Relaxed structures: I41/a HfGeO4(001) on P-4m2 HgCdTe2(001) [zincblende (100)]

2 cells of HfGeO4(001) on 2 of HgCdTe2(001), with [1-10] along [110]; the film is strained by −4.9% and −4.9% in the plane and +4.9% along its normal. The learned potential PET-MAD placed the film on the substrate, for up to three pairs of terminations. DFT then relaxed up to 6 Å on each side of the interface, with the rest of the substrate held and the rest of the film rigid, and the same atoms of each slab alone.

The interface (8 Cd, 14 Ge, 14 Hf, 8 Hg, 56 O and 16 Te atoms), relaxed in r2SCAN+rVV10:
116
Lattice="4.6089 4.6089 0 -4.6089 4.6089 0 0 0 57.6" pbc="T T F"
Hg 0.001 0.001 6.533
Te 0.002 6.585 6.641
Te -0.002 2.632 6.651
Cd -2.3 6.905 8.342
Cd 2.303 6.905 8.344
Te -2.317 4.601 9.976
Te 2.315 4.601 9.977
Hg 0 0 11.624
Hg 0 4.609 11.624
Te 0 2.304 13.269
Te 0 6.913 13.269
Cd -2.305 2.304 14.901
Cd 2.305 2.304 14.901
Te -2.304 4.609 16.533
Te 2.304 4.609 16.533
Hg 0 0 18.179
Hg 0 4.609 18.179
Te 0 2.304 19.825
Te 0 6.913 19.825
Cd -2.305 2.304 21.456
Cd 2.305 2.304 21.456
Te -2.304 4.609 23.088
Te 2.304 4.609 23.088
Hg 0 0 24.734
Hg 0 4.609 24.734
Te -0.028 2.321 26.37
Te -0.029 6.9 26.371
Cd 2.272 2.315 28.015
Cd 2.273 6.919 28.013
Te -2.678 4.618 29.695
Te 2.592 4.618 29.697
Hg -0.045 4.621 29.805
O -0.018 0.046 32.641
O -2.029 2.263 32.624
O -0.015 4.638 32.622
O -2.015 6.868 32.618
Ge -1.029 3.451 33.417
Ge -1.025 8.067 33.406
Hf -3.319 5.759 33.668
Hf 1.29 5.76 33.679
O 0.137 2.618 34.437
O 2.428 4.288 34.449
O 0.134 7.225 34.439
O -2.176 4.293 34.451
O 0.239 0.337 35.467
O 0.236 4.944 35.465
O -2.283 6.573 35.466
O 2.329 6.573 35.464
Ge -1.022 1.148 36.333
Hf -3.329 3.455 36.35
Hf 1.282 3.454 36.35
Ge -1.024 5.758 36.332
O -0.212 2.383 37.245
O -1.838 4.528 37.248
O 2.771 4.529 37.248
O -0.211 6.99 37.246
O 2.09 2.386 38.192
O -4.14 4.524 38.192
O 0.469 4.524 38.192
O 2.09 6.995 38.192
Hf -1.024 3.454 39.095
Ge -3.329 5.759 39.095
Ge 1.28 5.759 39.095
Hf -1.024 8.063 39.095
O 0.036 1.944 40.004
O -2.09 4.96 40.005
O 2.518 4.96 40.005
O 0.036 6.553 40.004
O -2.092 2.655 40.925
O 2.517 2.655 40.925
O 0.037 4.249 40.928
O 0.037 8.858 40.928
Hf -1.024 1.151 41.837
Ge -3.329 3.454 41.838
Ge 1.28 3.454 41.838
Hf -1.024 5.759 41.837
O 0.483 2.214 42.746
O -2.531 4.696 42.745
O 2.078 4.696 42.745
O 0.483 6.823 42.746
O -1.822 2.215 43.669
O -0.227 4.695 43.67
O 4.382 4.695 43.67
O -1.822 6.824 43.669
Ge -1.024 3.455 44.579
Hf -3.328 5.758 44.579
Hf 1.28 5.758 44.579
Ge -1.025 8.064 44.579
O 0.214 2.655 45.488
O -2.268 4.249 45.487
O 2.341 4.249 45.487
O 0.214 7.264 45.488
O 0.207 0.34 46.428
O 0.207 4.949 46.428
O -2.26 6.564 46.428
O 2.349 6.564 46.428
Ge -1.026 1.147 47.343
Hf -3.331 3.452 47.326
Hf 1.278 3.452 47.326
Ge -1.026 5.756 47.343
O -0.212 2.407 48.207
O -1.844 4.501 48.208
O 2.764 4.501 48.208
O -0.212 7.016 48.207
O 2.113 2.304 49.235
O -4.169 4.602 49.236
O 0.44 4.602 49.236
O 2.113 6.913 49.235
Hf -1.028 3.452 49.996
Hf -1.029 8.061 49.996
Ge -3.333 5.757 50.267
Ge 1.276 5.757 50.267
O 0.092 2.165 51.057
O -2.146 4.743 51.057
O 2.462 4.743 51.057
O 0.092 6.774 51.057

The strained slab of I41/a HfGeO4(001) alone (14 Ge, 14 Hf and 56 O atoms), relaxed in r2SCAN+rVV10:
84
Lattice="4.6089 4.6089 0 -4.6089 4.6089 0 0 0 32" pbc="T T F"
O -0.027 0.04 6.781
O -2.05 2.273 6.781
O -0.027 4.649 6.781
O -2.05 6.882 6.781
Ge -1.039 3.461 7.567
Ge -1.039 8.07 7.567
Hf -3.343 5.766 7.837
Hf 1.266 5.766 7.837
O 0.114 2.623 8.603
O -2.191 4.3 8.603
O 2.418 4.3 8.603
O 0.114 7.232 8.603
O 0.222 0.342 9.627
O 0.222 4.951 9.627
O -2.299 6.579 9.628
O 2.31 6.58 9.628
Ge -1.039 1.156 10.493
Hf -3.343 3.461 10.512
Hf 1.266 3.461 10.512
Ge -1.039 5.765 10.493
O -0.225 2.387 11.408
O -1.852 4.534 11.408
O 2.757 4.534 11.408
O -0.225 6.996 11.408
O 2.076 2.392 12.353
O -4.154 4.529 12.353
O 0.455 4.529 12.353
O 2.076 7.001 12.353
Hf -1.038 3.46 13.257
Ge -3.343 5.766 13.257
Ge 1.266 5.766 13.257
Hf -1.038 8.069 13.257
O 0.022 1.95 14.165
O -2.105 4.966 14.166
O 2.504 4.966 14.166
O 0.022 6.559 14.165
O -2.107 2.661 15.087
O 2.502 2.661 15.087
O 0.023 4.255 15.09
O 0.023 8.864 15.09
Hf -1.039 1.157 15.998
Ge -3.343 3.461 15.999
Ge 1.266 3.461 15.999
Hf -1.039 5.766 15.998
O 0.468 2.22 16.907
O -2.546 4.702 16.907
O 2.063 4.702 16.907
O 0.468 6.829 16.907
O -1.836 2.221 17.83
O -0.241 4.701 17.832
O 4.368 4.701 17.832
O -1.836 6.83 17.83
Ge -1.039 3.461 18.74
Hf -3.343 5.765 18.74
Hf 1.266 5.765 18.74
Ge -1.039 8.07 18.74
O 0.2 2.661 19.649
O -2.283 4.255 19.648
O 2.326 4.255 19.648
O 0.2 7.27 19.649
O 0.193 0.346 20.589
O 0.193 4.955 20.589
O -2.274 6.57 20.589
O 2.335 6.57 20.589
Ge -1.04 1.153 21.505
Hf -3.345 3.458 21.488
Hf 1.264 3.458 21.488
Ge -1.04 5.762 21.505
O -0.226 2.413 22.368
O -1.859 4.507 22.369
O 2.75 4.507 22.369
O -0.226 7.022 22.368
O 2.098 2.31 23.396
O -4.183 4.608 23.397
O 0.425 4.608 23.397
O 2.098 6.919 23.396
Hf -1.043 3.458 24.157
Hf -1.043 8.067 24.157
Ge -3.347 5.764 24.428
Ge 1.262 5.764 24.428
O 0.078 2.171 25.219
O -2.161 4.749 25.218
O 2.448 4.749 25.218
O 0.078 6.78 25.219
